Relaxed point defects in V4ZnSi7 (C2/c)

Each is one defect in a periodic cell, named by the atoms that it adds and removes. Nearby atoms may have rearranged, and its site needn't be the most stable one. Unless it was free, the lattice is the bulk crystal's, which may come from another functional.

One V vacancy (Si42V23Zn6), relaxed in r2SCAN:
71
Lattice="2.285 -7.9559 4.1686 2.285 7.9559 4.1686 -6.9311 0 12.5485" pbc="T T T"
Si 0.517 -3.591 3.088
V 0.639 -0.946 3.132
Si 0.562 1.722 3.125
Zn 1.707 -5.652 5.214
V 1.707 -2.955 5.214
Si -0.615 -1.72 5.152
Si 1.707 -0.289 5.214
V -0.55 0.946 5.201
Si 1.707 2.269 5.214
Si -0.647 3.596 5.245
Si 1.707 7.614 5.214
Zn 0.646 5.584 7.099
Si 0.555 -7.64 7.279
V 0.571 -4.913 7.315
Si -1.773 -3.658 7.304
Si 2.898 -3.591 7.34
Si 0.541 -2.273 7.28
V -1.701 -0.967 7.297
V 2.776 -0.946 7.296
Si 0.548 0.295 7.294
Si -1.752 1.694 7.292
Si 2.852 1.722 7.304
V 0.542 2.909 7.32
Zn -0.61 -5.654 9.389
V -0.613 -2.941 9.39
Si -2.909 -1.691 9.389
Si 1.633 -1.613 9.351
Si -0.614 -0.277 9.391
V -2.855 0.975 9.403
V 1.631 1.024 9.379
Si -0.605 2.29 9.397
Si -2.92 3.662 9.409
Si 1.736 3.687 9.371
V -0.58 4.958 9.36
Si -0.597 7.611 9.381
Si -1.758 -7.627 11.489
V -1.758 -4.95 11.489
Si -4.087 -3.648 11.508
Si 0.571 -3.648 11.469
Si -1.758 -2.281 11.489
V -4.034 -1 11.511
V 0.518 -1 11.466
Si -1.758 0.286 11.489
Si -4.063 1.697 11.482
Si 0.547 1.697 11.495
V -1.758 2.942 11.489
Zn -1.758 5.633 11.489
Zn -2.906 -5.654 13.588
V -2.903 -2.941 13.587
Si -0.607 -1.691 13.588
Si -5.149 -1.613 13.626
Si -2.902 -0.277 13.586
V -5.148 1.024 13.598
V -0.661 0.975 13.574
Si -2.911 2.29 13.58
Si -5.252 3.687 13.606
Si -0.596 3.662 13.568
V -2.936 4.958 13.617
Si -2.92 7.611 13.596
Si -4.071 -7.64 15.698
V -4.087 -4.913 15.662
Si -1.743 -3.658 15.673
Si -4.057 -2.273 15.698
V -1.815 -0.967 15.68
Si -4.064 0.295 15.683
Si -1.764 1.694 15.685
V -4.058 2.909 15.657
Zn -4.162 5.584 15.878
Si -2.87 3.596 17.732
Si -2.901 -1.72 17.825
V -2.966 0.946 17.776

One Zn vacancy (Si42V24Zn5), relaxed in r2SCAN:
71
Lattice="2.285 -7.9559 4.1686 2.285 7.9559 4.1686 -6.9311 0 12.5485" pbc="T T T"
V 0.594 -0.982 3.126
Si 0.527 1.696 3.082
Si 0.413 -3.672 3.234
Si 1.567 -5.58 5.189
V 1.759 -2.977 5.207
Si -0.613 -1.913 5.201
Si 1.677 -0.31 5.208
V -0.552 0.959 5.208
Si 1.686 2.271 5.179
Si -0.639 3.647 5.188
V 1.698 4.936 5.216
Si 1.692 7.602 5.213
V 0.561 -4.955 7.25
Si -1.73 -3.679 7.221
V 0.519 2.924 7.226
Si 0.537 -7.66 7.313
Si 2.885 -3.646 7.307
Si 0.541 -2.327 7.267
V -1.707 -0.977 7.291
V 2.79 -0.968 7.295
Si 0.538 0.266 7.3
Si -1.745 1.699 7.305
Si 2.788 1.725 7.304
Zn 0.52 5.607 7.311
Zn -0.604 -5.65 9.381
V -0.625 -2.927 9.374
Si -2.919 -1.687 9.379
Si 1.684 -1.716 9.392
Si -0.619 -0.273 9.383
V 1.681 0.925 9.383
V -2.87 0.988 9.395
Si -0.486 2.384 9.383
Si -2.937 3.656 9.385
V -0.689 4.973 9.378
Si -0.605 7.597 9.391
Si 0.534 -3.669 11.442
Si -1.768 -7.593 11.472
V -1.792 -4.946 11.473
Si -4.099 -3.674 11.497
Si -1.779 -2.275 11.474
V -4.026 -0.967 11.481
V 0.474 -0.978 11.473
Si -1.767 0.301 11.471
Si -4.081 1.698 11.478
Si 0.567 1.714 11.458
V -1.78 2.936 11.462
Zn -1.767 5.649 11.489
Si -0.587 3.679 13.516
Zn -2.956 -5.625 13.597
V -2.936 -2.926 13.565
Si -5.235 -1.695 13.566
Si -0.638 -1.693 13.581
Si -2.935 -0.281 13.565
V -5.229 1.01 13.564
V -0.679 0.984 13.557
Si -2.923 2.29 13.569
Si -5.197 3.692 13.599
V -2.925 4.951 13.569
Si -2.926 7.617 13.561
Si -1.76 -3.646 15.639
Si -4.092 -7.634 15.65
V -4.108 -4.962 15.749
Si -4.096 -2.287 15.657
V -1.847 -0.961 15.657
Si -4.101 0.29 15.656
Si -1.787 1.702 15.676
V -4.079 2.938 15.668
Zn -4.078 5.647 15.665
Si -2.938 -1.694 17.759
V -3.005 0.97 17.755
Si -2.948 3.684 17.797

One Si vacancy (Si41V24Zn6), relaxed in r2SCAN:
71
Lattice="2.285 -7.9559 4.1686 2.285 7.9559 4.1686 -6.9311 0 12.5485" pbc="T T T"
Si 0.547 -3.637 3.12
Si 0.574 1.715 3.115
V 0.617 -0.958 3.156
Zn 1.726 -5.641 5.218
V 1.658 -2.958 5.222
Si -0.595 -1.693 5.213
Si 1.823 -0.372 5.226
V -0.53 0.965 5.206
Si 1.714 2.278 5.207
Si -0.6 3.66 5.213
V 1.715 4.965 5.191
Si 1.724 7.605 5.245
Si 0.55 -7.595 7.31
V 0.552 -4.93 7.3
Si -1.762 -3.656 7.313
Si 2.887 -3.594 7.259
Si 0.543 -2.263 7.321
V -1.695 -0.963 7.311
Si 0.557 0.295 7.288
Si -1.754 1.687 7.296
Si 2.849 1.72 7.314
V 0.548 2.944 7.301
Zn 0.557 5.649 7.302
V 2.764 -0.94 7.384
Zn -0.593 -5.647 9.396
V -0.601 -2.942 9.398
Si -2.915 -1.691 9.378
Si 1.689 -1.692 9.422
Si -0.605 -0.284 9.396
V -2.853 0.968 9.407
V 1.643 0.966 9.388
Si -0.607 2.278 9.393
Si -2.933 3.65 9.42
Si 1.713 3.664 9.373
V -0.602 4.939 9.388
Si -0.612 7.61 9.409
Si -1.788 -7.617 11.524
V -1.749 -4.952 11.494
Si -4.069 -3.659 11.5
Si 0.562 -3.663 11.473
Si -1.759 -2.28 11.477
V -4.014 -0.977 11.479
V 0.489 -0.967 11.488
Si -1.762 0.299 11.49
Si -4.08 1.689 11.48
Si 0.544 1.703 11.494
V -1.755 2.947 11.493
Zn -1.742 5.652 11.466
Zn -2.918 -5.672 13.583
V -2.914 -2.942 13.567
Si -5.216 -1.718 13.591
Si -0.614 -1.704 13.576
Si -2.924 -0.308 13.569
V -5.157 0.976 13.591
V -0.662 0.957 13.578
Si -2.918 2.27 13.572
Si -0.575 3.651 13.57
Si -5.224 3.776 13.575
V -2.833 4.884 13.556
Si -3.09 7.474 13.612
V -1.806 -0.983 15.619
Zn -4.114 5.686 15.551
Si -4.103 -7.611 15.685
V -4.076 -4.931 15.673
Si -1.766 -3.608 15.675
Si -4.008 -2.255 15.728
Si -4.041 0.266 15.693
Si -1.763 1.687 15.677
V -4.066 2.962 15.654
Si -2.905 3.672 17.743
V -2.971 1.01 17.77
